Relaxed point defects in YAl3C3 (Pnma)

Each is one defect in a periodic cell, named by the atoms that it adds and removes. Nearby atoms may have rearranged, and its site needn't be the most stable one. Unless it was free, the lattice is the bulk crystal's, which may come from another functional.

C in place of one Y atom (Al48C49Y15, charge -1), loosely relaxed in r2SCAN+rVV10:
112
Lattice="0 6.8338 -5.9204 0 -6.8338 -5.9204 -17.2458 0 0" pbc="T T T"
Y -8.618 0.854 -10.338
Al -6.295 -0.835 -9.383
C -4.322 -0.844 -9.379
Al -2.285 -0.781 -9.407
Al -6.295 2.541 -9.384
Al -2.285 2.491 -9.406
C -4.322 2.553 -9.38
C -15.433 -0.96 -9.281
Al -13.188 -0.875 -9.302
C -10.172 -0.854 -9.349
Al -13.188 2.583 -9.303
C -10.171 2.563 -9.348
C -15.432 2.668 -9.283
Al -14.996 0.854 -8.461
C -7.074 -2.58 -8.375
Al -10.938 -2.505 -8.402
Al -4.237 -2.537 -8.394
C -1.647 -2.522 -8.391
C -12.954 0.854 -8.361
Al -10.975 0.854 -8.372
C -7.098 0.854 -8.391
Al -4.088 0.854 -8.355
Al -14.92 -2.683 -8.306
C -12.917 -2.597 -8.35
C -1.799 0.854 -8.299
Y -8.664 -4.267 -7.371
Y -0.162 -4.231 -7.368
Y -8.619 -0.855 -7.403
Y -0.008 -0.815 -7.446
Y -0.008 2.525 -7.445
Y -8.619 2.563 -7.402
Al -6.325 0.854 -6.483
Al -12.722 -5.98 -6.415
C -10.374 -5.979 -6.389
Al -6.299 -5.98 -6.392
C -4.321 -5.98 -6.399
C -15.746 -2.616 -6.379
Al -12.718 -2.572 -6.394
C -10.343 -2.55 -6.393
Al -6.323 -2.63 -6.428
C -4.351 -2.532 -6.424
Al -2.364 -2.442 -6.396
C -15.583 0.855 -6.421
Al -13.2 0.855 -6.412
C -10.155 0.854 -6.41
C -4.352 0.854 -6.382
Al -2.365 4.149 -6.398
C -4.352 4.24 -6.425
C -15.745 4.325 -6.379
Al -12.719 4.281 -6.394
C -10.342 4.259 -6.393
Al -6.323 4.337 -6.427
Al -2.288 -5.98 -6.289
Al -2.356 0.854 -6.317
C -16.206 -5.987 -5.702
C -1.825 -4.185 -5.464
Al -10.941 -0.785 -5.46
Al -10.941 2.494 -5.461
C -1.828 5.892 -5.464
C -12.962 -4.277 -5.394
C -7.111 -4.274 -5.425
Al -4.084 -4.247 -5.438
Al -14.953 -0.927 -5.388
C -12.952 -0.857 -5.418
C -6.933 -0.858 -5.407
Al -4.588 -0.848 -5.41
C -1.548 -0.84 -5.415
C -1.549 2.548 -5.415
Al -14.953 2.636 -5.388
C -12.952 2.566 -5.418
C -6.933 2.566 -5.407
Al -4.588 2.557 -5.409
C -12.963 5.986 -5.394
C -7.111 5.982 -5.424
Al -4.083 5.955 -5.438
Al -10.958 -4.271 -5.32
Al -14.931 -4.124 -5.305
Al -14.932 5.832 -5.302
Al -10.958 5.979 -5.321
Y -8.606 -2.563 -4.424
Y -0.043 -2.631 -4.432
Y -8.587 0.855 -4.432
Y -0.01 0.854 -4.438
Y -8.606 4.27 -4.422
Y -0.044 4.34 -4.434
Al -12.706 -0.866 -3.453
C -10.311 -0.854 -3.461
Al -2.334 -0.888 -3.519
Al -12.705 2.574 -3.453
C -10.312 2.563 -3.461
Al -2.334 2.595 -3.52
C -4.324 -0.854 -3.438
C -15.716 -0.841 -3.433
Al -6.315 -0.832 -3.358
Al -6.315 2.542 -3.358
C -15.717 2.551 -3.435
C -4.323 2.562 -3.437
Al -14.842 0.856 -2.71
Al -10.937 -2.62 -2.481
Al -4.245 -2.588 -2.474
C -1.645 -2.604 -2.47
C -7.072 -2.545 -2.455
C -12.895 0.854 -2.489
Al -10.915 0.854 -2.474
C -12.917 -2.53 -2.429
Al -14.92 -2.442 -2.386
C -7.124 0.854 -2.432
Al -4.073 0.854 -2.43
C -1.713 0.854 -2.443
Y -8.664 -0.858 -1.45
Y -0.162 -0.896 -1.447
C -15.429 0.859 -0.796

C in place of one Y atom (Al48C49Y15, charge -3), loosely relaxed in r2SCAN+rVV10:
112
Lattice="0 6.8338 -5.9204 0 -6.8338 -5.9204 -17.2458 0 0" pbc="T T T"
Y -8.591 0.864 -10.363
C -16.334 -0.617 -9.836
C -10.205 -0.835 -9.376
Al -6.274 -0.84 -9.373
C -4.302 -0.835 -9.39
Al -2.217 -0.748 -9.446
Al -2.266 2.504 -9.432
Al -13.181 2.621 -9.374
C -10.174 2.577 -9.375
Al -6.286 2.553 -9.377
C -4.313 2.556 -9.393
Al -13.131 -0.85 -9.349
C -15.448 2.639 -9.308
C -15.22 -0.87 -9.103
Al -10.947 0.883 -8.452
C -12.912 -2.579 -8.357
C -7.108 -2.553 -8.383
Al -10.937 -2.535 -8.439
Al -4.064 -2.522 -8.408
C -1.729 -2.544 -8.398
C -12.922 0.895 -8.371
C -7.111 0.863 -8.385
Al -4.038 0.857 -8.367
C -1.841 0.879 -8.299
Al -14.87 -2.722 -8.188
Al -14.888 1.021 -8.231
Y -17.241 -0.826 -7.51
Y -0.048 2.545 -7.457
Y -8.665 -4.269 -7.386
Y -8.643 -0.845 -7.408
Y -8.643 2.584 -7.412
Y -0.063 -4.288 -7.335
C -15.464 -5.937 -6.524
Al -6.307 -2.612 -6.46
Al -6.327 0.863 -6.485
Al -13.189 -5.952 -6.443
C -10.209 -5.972 -6.413
Al -6.29 -5.974 -6.405
C -4.318 -5.97 -6.413
C -15.759 -2.612 -6.386
Al -12.661 -2.57 -6.387
C -10.36 -2.554 -6.401
C -4.33 -2.527 -6.436
Al -2.328 -2.457 -6.391
C -15.726 0.897 -6.414
Al -12.718 0.871 -6.406
C -10.333 0.872 -6.405
C -4.354 0.857 -6.391
C -4.354 4.24 -6.441
Al -2.371 4.172 -6.432
C -15.729 4.292 -6.43
Al -12.724 4.309 -6.416
C -10.357 4.298 -6.414
Al -6.317 4.337 -6.442
Al -2.296 -5.967 -6.33
Al -2.355 0.845 -6.326
C -1.779 -4.195 -5.471
Al -14.945 -0.865 -5.515
Al -14.947 2.625 -5.463
C -1.865 5.9 -5.511
Al -15.018 6.011 -5.532
Al -15 -4.308 -5.394
C -12.955 -4.262 -5.417
Al -10.966 -4.342 -5.377
C -7.072 -4.263 -5.435
Al -4.103 -4.241 -5.448
C -6.942 -0.851 -5.425
C -12.944 -0.845 -5.441
Al -10.934 -0.835 -5.353
Al -4.555 -0.847 -5.42
C -1.549 -0.833 -5.408
C -1.583 2.541 -5.423
C -12.941 2.59 -5.441
Al -10.931 2.59 -5.389
C -6.949 2.579 -5.421
Al -4.55 2.562 -5.418
C -12.99 6.003 -5.421
C -7.081 5.987 -5.428
Al -4.067 5.957 -5.447
Al -10.981 6.064 -5.393
Y -17.223 0.833 -4.46
Y -0.11 4.264 -4.485
Y -17.233 -2.597 -4.435
Y -8.592 -2.565 -4.436
Y -8.589 0.871 -4.424
Y -8.599 4.298 -4.437
Al -2.309 -0.874 -3.504
C -15.536 -0.822 -3.483
Al -13.154 -0.834 -3.473
C -10.166 -0.838 -3.459
C -15.612 2.618 -3.464
Al -12.948 2.574 -3.475
C -10.23 2.575 -3.458
Al -2.321 2.556 -3.503
C -4.32 -0.852 -3.448
Al -6.312 -0.837 -3.375
Al -6.308 2.579 -3.367
C -4.321 2.572 -3.445
C -7.077 -2.553 -2.464
Al -4.185 -2.585 -2.49
C -1.675 -2.588 -2.483
C -12.93 -2.512 -2.46
Al -10.955 -2.542 -2.539
Al -10.962 0.843 -2.464
Al -14.943 0.913 -2.524
C -12.933 0.87 -2.502
C -7.089 0.868 -2.452
Al -14.941 -2.505 -2.383
Al -4.114 0.858 -2.447
C -1.702 0.853 -2.45
Y -8.659 -0.839 -1.467
Y -0.073 -0.813 -1.366

C in place of one Y atom (Al48C49Y15, charge -2, atomic moments summing to 0.5 μB), loosely relaxed in r2SCAN+rVV10:
112
Lattice="0 6.8338 -5.9204 0 -6.8338 -5.9204 -17.2458 0 0" pbc="T T T"
Y -8.597 0.862 -10.362
C -16.265 -0.545 -9.817
Al -2.247 -0.746 -9.45
C -10.224 -0.832 -9.371
Al -6.281 -0.837 -9.378
C -4.31 -0.832 -9.394
Al -6.29 2.543 -9.388
Al -2.279 2.514 -9.429
Al -13.175 2.623 -9.37
C -10.173 2.578 -9.373
C -4.319 2.557 -9.396
Al -13.068 -0.864 -9.331
C -15.447 2.645 -9.307
C -15.222 -0.914 -9.099
C -12.901 -2.594 -8.351
C -7.111 -2.557 -8.386
Al -10.926 -2.512 -8.406
Al -4.097 -2.519 -8.41
C -1.709 -2.527 -8.404
C -12.928 0.889 -8.37
Al -10.946 0.89 -8.443
C -7.11 0.862 -8.388
Al -4.055 0.86 -8.367
C -1.839 0.877 -8.301
Al -14.852 -2.782 -8.211
Al -14.889 1.032 -8.239
Y -0.05 -0.824 -7.463
Y -0.053 2.539 -7.468
Y -8.666 -4.269 -7.382
Y -8.635 -0.843 -7.405
Y -8.631 2.585 -7.415
Y -0.064 -4.291 -7.331
C -15.462 -5.933 -6.533
Al -6.313 -2.616 -6.458
Al -6.329 0.868 -6.484
C -10.212 -5.978 -6.408
Al -6.293 -5.973 -6.406
C -4.322 -5.971 -6.417
Al -13.168 -5.946 -6.442
C -15.746 -2.607 -6.396
Al -12.679 -2.571 -6.38
C -10.347 -2.551 -6.394
C -4.337 -2.527 -6.439
Al -2.34 -2.463 -6.39
C -15.719 0.878 -6.423
Al -12.74 0.868 -6.399
C -10.322 0.869 -6.41
C -4.357 0.861 -6.391
C -4.356 4.242 -6.442
Al -2.373 4.179 -6.447
C -15.739 4.306 -6.411
Al -12.723 4.302 -6.409
C -10.353 4.298 -6.416
Al -6.32 4.336 -6.433
Al -2.298 -5.967 -6.33
Al -2.364 0.855 -6.322
Al -14.987 6.019 -5.588
Al -4.105 -4.244 -5.451
C -1.789 -4.195 -5.472
Al -14.944 -0.868 -5.508
C -1.858 5.904 -5.511
Al -4.075 5.96 -5.453
Al -14.991 -4.308 -5.394
C -12.952 -4.262 -5.412
Al -10.965 -4.336 -5.375
C -7.083 -4.267 -5.438
C -12.942 -0.847 -5.435
Al -10.934 -0.835 -5.355
C -6.947 -0.848 -5.428
Al -4.561 -0.845 -5.425
C -1.548 -0.834 -5.415
Al -14.937 2.625 -5.426
C -12.937 2.586 -5.43
Al -10.921 2.583 -5.432
C -6.959 2.581 -5.418
Al -4.548 2.565 -5.418
C -1.579 2.551 -5.426
C -12.99 6.001 -5.406
C -7.088 5.986 -5.427
Al -10.977 6.06 -5.393
Y -17.23 0.843 -4.452
Y -0.115 4.262 -4.485
Y -17.235 -2.606 -4.435
Y -8.595 -2.563 -4.439
Y -8.595 0.866 -4.427
Y -8.605 4.301 -4.436
Al -2.319 -0.885 -3.505
C -15.55 -0.82 -3.482
Al -13.138 -0.834 -3.468
C -10.165 -0.844 -3.456
C -4.324 -0.85 -3.454
C -15.703 2.614 -3.468
Al -12.707 2.563 -3.465
C -10.316 2.57 -3.457
Al -2.326 2.563 -3.502
Al -6.317 -0.828 -3.385
Al -6.312 2.577 -3.371
C -4.323 2.575 -3.447
C -7.053 -2.552 -2.467
Al -4.268 -2.583 -2.492
C -1.639 -2.587 -2.491
C -12.932 -2.512 -2.451
Al -10.953 -2.545 -2.535
Al -14.931 0.935 -2.545
C -12.925 0.867 -2.497
C -7.097 0.87 -2.456
Al -4.12 0.858 -2.45
C -1.7 0.853 -2.456
Al -14.941 -2.494 -2.382
Al -10.954 0.803 -2.44
Y -8.648 -0.843 -1.464
Y -0.084 -0.811 -1.391

C in place of one Al atom (Al47C49Y16, charge +1), loosely relaxed in r2SCAN+rVV10:
112
Lattice="0 6.8338 -5.9204 0 -6.8338 -5.9204 -17.2458 0 0" pbc="T T T"
Y -8.582 0.849 -10.358
Y -17.197 0.855 -10.366
C -4.31 -0.858 -9.373
Al -2.316 -0.854 -9.444
C -15.499 -0.842 -9.356
C -10.185 -0.844 -9.362
C -15.502 2.551 -9.354
C -10.184 2.553 -9.365
C -4.31 2.566 -9.373
Al -2.316 2.561 -9.441
Al -13.155 -0.867 -9.293
Al -6.295 -0.855 -9.307
Al -13.148 2.575 -9.292
Al -6.295 2.563 -9.307
Al -10.95 -2.583 -8.501
C -12.931 -2.632 -8.448
C -7.09 -2.573 -8.382
Al -4.111 -2.565 -8.38
C -1.691 -2.563 -8.39
C -7.077 0.854 -8.393
Al -4.109 0.854 -8.382
C -1.709 0.852 -8.393
Al -14.922 -2.595 -8.336
Al -14.989 0.855 -8.276
Al -10.911 0.855 -8.338
C -12.94 0.854 -7.98
Y -8.68 -4.279 -7.41
Y -0.049 -4.268 -7.391
Y -8.64 -0.857 -7.414
Y -0.084 -0.858 -7.397
Y -8.64 2.566 -7.415
Y -0.086 2.561 -7.399
Al -6.315 -5.979 -6.472
Al -6.309 -2.571 -6.477
Al -12.669 -2.517 -6.477
Al -6.306 0.855 -6.484
Al -12.668 4.225 -6.475
Al -6.309 4.278 -6.479
C -15.708 -5.98 -6.418
Al -12.702 -5.979 -6.4
C -10.351 -5.98 -6.408
C -4.311 -5.98 -6.405
C -15.688 -2.559 -6.427
C -4.311 -2.567 -6.41
C -10.399 -2.538 -6.417
C -15.826 0.854 -6.433
C -12.931 0.854 -6.438
C -10.058 0.856 -6.411
C -4.313 0.854 -6.41
C -10.398 4.247 -6.417
C -15.691 4.266 -6.428
C -4.312 4.275 -6.411
Al -2.323 -5.98 -6.342
Al -2.33 -2.565 -6.336
Al -2.336 0.854 -6.336
Al -2.33 4.274 -6.337
C -12.937 -0.49 -5.663
C -12.938 2.198 -5.663
Al -14.966 -0.812 -5.555
Al -14.966 2.52 -5.552
Al -14.904 -4.263 -5.488
Al -14.904 5.97 -5.491
C -6.944 -4.271 -5.429
Al -4.515 -4.271 -5.421
C -1.516 -4.271 -5.419
C -12.931 -4.244 -5.376
C -6.903 -0.863 -5.427
Al -4.536 -0.857 -5.418
C -1.535 -0.861 -5.413
Al -10.897 -0.743 -5.43
Al -10.899 2.453 -5.43
C -6.905 2.572 -5.425
Al -4.537 2.565 -5.418
C -1.534 2.57 -5.415
C -12.931 5.953 -5.377
C -6.941 5.978 -5.43
Al -4.515 5.979 -5.421
C -1.513 5.979 -5.421
Al -10.945 -4.26 -5.342
Al -10.944 5.968 -5.34
Y -17.199 -2.563 -4.446
Y -8.569 -2.559 -4.437
Y -17.227 0.854 -4.446
Y -8.538 0.851 -4.44
Y -17.199 4.271 -4.441
Y -8.571 4.274 -4.434
Al -2.316 -0.857 -3.512
C -15.494 -0.843 -3.495
Al -13.161 -0.765 -3.526
C -10.179 -0.842 -3.494
Al -13.157 2.475 -3.527
C -10.18 2.549 -3.494
C -15.499 2.551 -3.493
Al -2.316 2.567 -3.514
Al -6.291 -0.853 -3.376
C -4.308 -0.853 -3.447
Al -6.292 2.562 -3.374
C -4.308 2.561 -3.447
Al -10.948 -2.542 -2.579
C -7.09 -2.552 -2.463
Al -4.11 -2.561 -2.46
C -1.688 -2.562 -2.47
C -12.93 -2.493 -2.527
Al -10.951 0.853 -2.547
Al -4.112 0.854 -2.457
C -1.689 0.857 -2.465
Al -14.92 -2.532 -2.416
Al -14.929 0.855 -2.389
C -12.934 0.855 -2.447
C -7.088 0.854 -2.446
Y -0.049 -0.852 -1.477
Y -8.679 -0.847 -1.488

Y in place of one C atom (Al48C47Y17, charge +1), loosely relaxed in r2SCAN+rVV10:
112
Lattice="0 6.8338 -5.9204 0 -6.8338 -5.9204 -17.2458 0 0" pbc="T T T"
Y -0.012 0.854 -10.371
Y -8.575 0.854 -10.292
Y -12.12 0.854 -9.85
Al -13.59 -1.264 -9.512
C -15.592 -0.91 -9.4
Al -2.314 -0.856 -9.426
C -15.592 2.618 -9.4
Al -2.314 2.565 -9.426
Al -6.272 -0.854 -9.283
C -4.299 -0.855 -9.348
C -10.176 -0.815 -9.349
C -10.176 2.523 -9.349
Al -6.272 2.562 -9.284
C -4.299 2.563 -9.349
Al -10.963 -2.526 -8.469
C -12.987 -2.672 -8.381
Al -4.063 -2.567 -8.361
C -1.735 -2.569 -8.385
Al -14.928 0.854 -8.44
Al -4.115 0.854 -8.361
C -1.686 0.854 -8.392
C -7.065 -2.574 -8.343
C -7.055 0.854 -8.341
Al -15.018 -2.745 -8.242
Al -10.634 0.854 -7.934
Y -8.632 -4.27 -7.384
Y -0.154 -4.285 -7.42
Y -0.039 -0.85 -7.438
Y -0.039 2.559 -7.438
Y -8.522 -0.893 -7.315
Y -8.522 2.602 -7.314
Al -12.698 -5.98 -6.56
Al -12.926 0.854 -6.628
C -15.755 -5.98 -6.478
C -15.627 0.854 -6.485
C -10.453 -5.979 -6.378
Al -6.294 -5.98 -6.417
C -4.306 -5.98 -6.386
C -15.769 -2.581 -6.432
Al -6.273 -2.592 -6.439
C -4.298 -2.565 -6.39
Al -12.688 -2.53 -6.443
C -10.358 -2.506 -6.425
Al -6.276 0.854 -6.436
C -4.299 0.854 -6.39
Al -12.688 4.239 -6.443
C -10.358 4.214 -6.425
C -15.768 4.289 -6.432
Al -6.273 4.301 -6.439
C -4.297 4.274 -6.39
Al -2.347 -5.98 -6.324
Al -2.33 -2.542 -6.332
Al -2.326 0.854 -6.341
Al -2.33 4.25 -6.332
C -9.943 0.854 -6.187
Al -14.998 -4.299 -5.636
Al -14.998 6.007 -5.636
Al -14.923 -0.866 -5.532
C -12.921 -0.823 -5.495
C -12.921 2.532 -5.495
Al -14.923 2.574 -5.532
C -12.975 -4.254 -5.446
C -6.914 -4.273 -5.389
Al -4.478 -4.272 -5.397
C -1.548 -4.269 -5.417
Al -10.859 -4.16 -5.429
C -6.867 -0.872 -5.387
Al -4.528 -0.858 -5.398
C -1.525 -0.848 -5.423
C -6.866 2.58 -5.387
Al -4.528 2.566 -5.398
C -1.526 2.556 -5.423
Al -10.859 5.868 -5.429
C -12.975 5.962 -5.446
C -6.914 5.981 -5.389
Al -4.478 5.98 -5.397
C -1.548 5.978 -5.417
Al -10.896 -0.798 -5.343
Al -10.896 2.506 -5.343
Y -17.225 -2.545 -4.46
Y -17.21 0.854 -4.481
Y -17.225 4.252 -4.461
Y -8.535 -2.566 -4.382
Y -8.535 4.273 -4.383
Y -8.496 0.855 -4.347
Al -13.59 -3.861 -3.592
C -15.557 -0.826 -3.5
Al -13.137 -0.807 -3.524
Al -2.323 -0.846 -3.535
C -15.557 2.534 -3.5
Al -13.137 2.516 -3.524
Al -2.323 2.554 -3.535
C -10.168 -0.872 -3.425
C -4.297 -0.853 -3.43
C -10.169 2.581 -3.425
C -4.297 2.561 -3.43
Al -6.26 -0.86 -3.336
Al -6.26 2.568 -3.336
Al -10.941 0.854 -2.567
Al -10.963 -2.599 -2.549
C -1.735 -2.557 -2.464
C -12.987 -2.454 -2.461
Al -14.97 0.854 -2.453
C -12.951 0.854 -2.538
C -1.725 0.854 -2.469
C -7.065 -2.552 -2.423
Al -4.064 -2.558 -2.441
C -7.052 0.854 -2.389
Al -4.095 0.854 -2.44
Al -15.018 -2.38 -2.322
Y -8.632 -0.855 -1.463
Y -0.154 -0.841 -1.5

Y in place of one C atom (Al48C47Y17, charge +3), loosely relaxed in r2SCAN+rVV10:
112
Lattice="0 6.8338 -5.9204 0 -6.8338 -5.9204 -17.2458 0 0" pbc="T T T"
Y -8.502 0.85 -10.413
Y -0.041 0.851 -10.441
C -15.676 -0.866 -9.473
C -10.087 -0.892 -9.462
Al -2.331 -0.858 -9.478
Al -13.113 -0.687 -9.472
Al -13.258 2.431 -9.492
C -15.597 2.564 -9.478
C -10.081 2.585 -9.458
Al -2.331 2.561 -9.475
Al -6.277 -0.864 -9.355
C -4.31 -0.86 -9.417
Al -6.278 2.561 -9.356
C -4.311 2.56 -9.417
Al -10.784 0.85 -8.627
Al -10.951 -2.532 -8.508
Al -15.177 0.831 -8.525
C -7.084 -2.574 -8.423
Al -4.112 -2.567 -8.422
C -1.706 -2.565 -8.425
C -7.061 0.849 -8.421
Al -4.136 0.85 -8.422
C -1.704 0.852 -8.426
Al -15 -2.397 -8.305
C -12.966 -2.329 -8.329
C -12.969 4.036 -8.327
Y -8.606 -0.849 -7.458
Y -8.605 2.549 -7.458
Y -8.609 -4.255 -7.429
Y -0.08 -4.256 -7.433
Y -0.132 -0.847 -7.429
Y -0.125 2.546 -7.426
Y -12.964 0.86 -6.915
C -15.697 -5.984 -6.475
Al -12.762 -5.982 -6.466
Al -6.295 -5.986 -6.519
C -4.314 -5.983 -6.461
C -10.354 -2.591 -6.478
Al -6.293 -2.565 -6.516
C -4.315 -2.561 -6.453
Al -6.301 0.849 -6.505
C -15.591 0.851 -6.494
C -10.325 0.852 -6.503
C -10.352 4.291 -6.482
Al -6.292 4.266 -6.513
C -4.313 4.26 -6.454
C -10.307 -5.983 -6.399
Al -2.343 -5.982 -6.411
Al -2.346 -2.563 -6.379
C -15.73 -2.529 -6.438
Al -12.682 -2.535 -6.381
C -4.318 0.85 -6.449
Al -2.356 0.85 -6.368
C -15.731 4.235 -6.429
Al -12.688 4.243 -6.378
Al -2.344 4.263 -6.385
Al -14.958 -4.258 -5.592
Al -14.954 5.962 -5.553
C -12.947 -4.279 -5.498
C -6.927 -4.271 -5.481
Al -4.486 -4.273 -5.47
C -1.562 -4.267 -5.472
Al -14.95 -0.883 -5.488
Al -10.835 -0.942 -5.467
C -6.915 -0.859 -5.466
Al -4.522 -0.858 -5.46
Al -14.952 2.586 -5.484
Al -10.834 2.647 -5.469
C -6.913 2.558 -5.466
Al -4.521 2.557 -5.46
C -12.942 5.987 -5.491
C -6.929 5.969 -5.48
Al -4.48 5.974 -5.47
C -1.565 5.971 -5.475
Al -10.919 -4.288 -5.391
C -1.536 -0.848 -5.445
C -1.535 2.546 -5.449
Al -10.909 5.986 -5.407
C -12.896 -0.852 -5.253
C -12.897 2.562 -5.251
Y -8.529 -2.574 -4.478
Y -0.001 -2.572 -4.476
Y -17.243 0.848 -4.464
Y -8.571 0.851 -4.471
Y -8.527 4.269 -4.481
Y -0.003 4.275 -4.473
Al -12.204 0.855 -4.386
C -4.31 -0.857 -3.49
Al -2.325 -0.854 -3.544
C -10.215 -0.818 -3.497
C -10.218 2.515 -3.498
C -4.311 2.557 -3.49
Al -2.326 2.551 -3.548
C -15.481 -0.902 -3.442
Al -6.288 -0.859 -3.431
C -15.483 2.603 -3.441
Al -6.288 2.559 -3.429
Al -13.35 -1.085 -3.326
Al -13.356 2.793 -3.324
Al -10.956 -2.613 -2.591
C -12.911 0.853 -2.556
C -7.078 -2.561 -2.503
Al -4.13 -2.567 -2.502
C -1.69 -2.57 -2.506
C -7.088 0.849 -2.505
Al -4.168 0.85 -2.508
C -1.649 0.85 -2.518
Al -15.004 -2.709 -2.368
Al -10.828 0.847 -2.38
Al -14.974 0.85 -2.432
Y -8.607 -0.883 -1.511
Y -0.078 -0.874 -1.511

Y in place of one C atom (Al48C47Y17, charge +5), loosely relaxed in r2SCAN+rVV10:
112
Lattice="0 6.8338 -5.9204 0 -6.8338 -5.9204 -17.2458 0 0" pbc="T T T"
Y -8.575 0.873 -10.377
Y -0.067 0.877 -10.377
Al -2.391 -0.864 -9.456
Al -2.361 2.593 -9.463
C -15.611 2.685 -9.451
Al -13.175 -0.852 -9.401
C -10.119 -0.852 -9.415
Al -6.321 -0.785 -9.36
C -4.354 -0.823 -9.396
C -10.364 2.559 -9.37
C -4.344 2.585 -9.388
C -15.545 -0.792 -9.326
Al -12.576 2.497 -9.312
Al -6.316 2.583 -9.324
Al -10.916 -2.541 -8.568
Al -14.888 1.049 -8.58
C -12.917 -2.55 -8.457
Al -10.891 0.739 -8.457
C -6.998 -2.536 -8.398
Al -4.446 -2.529 -8.399
C -1.627 -2.526 -8.406
C -12.925 0.821 -8.353
C -7.123 0.889 -8.393
Al -4.172 0.88 -8.399
C -1.713 0.875 -8.411
Al -14.921 -2.551 -8.315
Y -0.228 -0.882 -7.51
Y -0.058 -4.252 -7.394
Y -8.608 -4.23 -7.418
Y -8.604 -0.853 -7.421
Y -8.655 2.571 -7.396
Y -0.161 2.617 -7.436
Al -12.525 -2.55 -6.567
C -15.757 -6.019 -6.477
Al -6.326 -5.952 -6.479
C -10.332 -2.559 -6.466
Al -6.328 0.881 -6.476
Al -12.694 4.309 -6.45
Al -6.331 4.296 -6.484
C -4.348 -5.951 -6.436
Al -12.707 -5.928 -6.405
C -10.354 -5.926 -6.407
Al -2.376 -5.948 -6.378
C -15.627 -2.608 -6.383
Al -2.378 -2.557 -6.401
Al -6.326 -2.541 -6.432
C -4.346 -2.534 -6.423
C -10.366 0.85 -6.415
Al -12.47 0.882 -6.42
C -4.346 0.877 -6.429
Al -2.373 0.885 -6.37
C -15.769 4.324 -6.385
C -10.39 4.3 -6.424
C -4.352 4.295 -6.433
Al -2.378 4.306 -6.367
Y -14.97 -0.345 -5.79
Al -14.979 -4.443 -5.587
C -1.588 -4.249 -5.457
C -1.551 -0.807 -5.454
C -12.951 2.562 -5.464
C -6.997 2.578 -5.455
Al -14.923 2.773 -5.478
Al -14.938 6.025 -5.512
C -6.991 6.016 -5.454
Al -4.491 6.008 -5.451
Al -10.885 -4.239 -5.422
C -6.995 -4.241 -5.431
Al -4.48 -4.249 -5.437
C -12.971 -4.149 -5.376
C -12.835 -0.933 -5.378
Al -10.829 -0.89 -5.399
C -6.998 -0.836 -5.431
Al -4.497 -0.826 -5.437
Al -4.482 2.588 -5.445
C -1.589 2.599 -5.426
C -12.952 6.019 -5.45
Al -10.945 6.014 -5.366
C -1.597 6.001 -5.441
Al -10.92 2.626 -5.339
Y -17.232 -2.527 -4.465
Al -14.032 -2.487 -4.489
Y -8.542 4.299 -4.463
Y -8.543 -2.547 -4.438
Y -8.579 0.884 -4.444
Y -0.021 4.294 -4.448
Y -0.185 0.924 -4.324
C -15.606 -0.903 -3.497
Al -2.361 -0.854 -3.516
C -4.34 -0.834 -3.468
C -15.544 2.546 -3.494
Al -13.181 2.576 -3.48
C -10.114 2.608 -3.485
C -4.351 2.59 -3.471
Al -2.387 2.655 -3.484
C -10.323 -0.806 -3.43
Al -6.318 -0.832 -3.401
Al -12.559 -0.714 -3.386
Al -6.321 2.551 -3.439
C -12.97 -2.528 -2.578
Al -10.893 -2.537 -2.486
C -7.139 -2.54 -2.473
Al -4.17 -2.547 -2.478
C -1.714 -2.55 -2.488
Al -14.911 0.773 -2.473
C -7.112 0.87 -2.476
Al -4.183 0.88 -2.484
C -1.715 0.891 -2.489
Al -10.909 1.023 -2.481
C -12.91 0.934 -2.443
Al -14.99 -2.526 -2.266
Y -8.659 -0.812 -1.477
Y -0.106 -0.839 -1.474
